Relaxed point defects in In2Pd (Im-3m)

Each is one defect in a periodic cell, named by the atoms that it adds and removes. Nearby atoms may have rearranged, and its site needn't be the most stable one. Unless it was free, the lattice is the bulk crystal's, which may come from another functional.

One Pd vacancy (In42Pd20), relaxed in r2SCAN:
62
Lattice="0 -9.5674 0 -14.3512 4.7837 -4.7837 -28.7023 0 -19.1349" pbc="T T T"
In -38.263 -4.784 -21.527
In -36.694 -1.571 -20.706
In -36.694 1.571 -20.706
Pd -33.481 -4.784 -20.59
In -31.094 -4.784 -19.135
In -33.493 -2.391 -19.135
Pd -34.917 0 -19.135
Pd -32.014 0 -19.135
In -33.493 2.391 -19.135
Pd -33.481 -4.784 -17.68
In -27.179 -8.04 -17.607
In -30.226 -1.528 -17.607
In -27.179 -1.528 -17.607
In -30.226 1.528 -17.607
In -28.702 -4.784 -16.745
In -25.539 -6.408 -15.975
In -25.539 -3.16 -15.975
Pd -28.702 0 -15.804
Pd -27.254 -4.784 -14.351
Pd -24.069 -4.784 -14.351
Pd -23.923 -1.455 -14.351
In -26.31 0 -14.351
In -21.527 0 -14.351
Pd -23.923 1.455 -14.351
In -22.342 -6.355 -12.78
In -22.342 -3.213 -12.78
In -25.539 -3.16 -12.727
In -25.539 3.16 -12.727
In -19.142 -4.784 -11.96
In -23.911 0 -11.959
In -17.515 -7.943 -11.192
In -17.515 -1.624 -11.192
In -20.711 -1.571 -11.138
In -20.711 1.571 -11.138
In -14.351 -7.173 -9.567
Pd -19.13 -6.238 -9.567
In -16.743 -4.784 -9.567
Pd -19.13 -3.329 -9.567
In -14.351 -2.394 -9.567
Pd -18.985 0 -9.567
Pd -15.799 0 -9.567
Pd -14.351 -4.784 -8.115
In -17.515 -1.624 -7.943
In -17.515 1.624 -7.943
In -14.351 0 -7.173
In -12.828 -6.311 -6.311
In -15.874 -3.256 -6.311
In -12.828 -3.256 -6.311
In -15.874 3.256 -6.311
Pd -9.572 0 -6.238
In -9.56 -7.175 -4.784
Pd -11.04 -4.784 -4.784
Pd -8.137 -4.784 -4.784
In -9.56 -2.392 -4.784
In -11.959 0 -4.784
In -7.176 0 -4.784
Pd -9.572 0 -3.329
In -6.36 -6.355 -3.213
In -6.36 -3.213 -3.213
In -4.791 0 -2.391
Pd 0 -6.236 0
Pd 0 -3.331 0
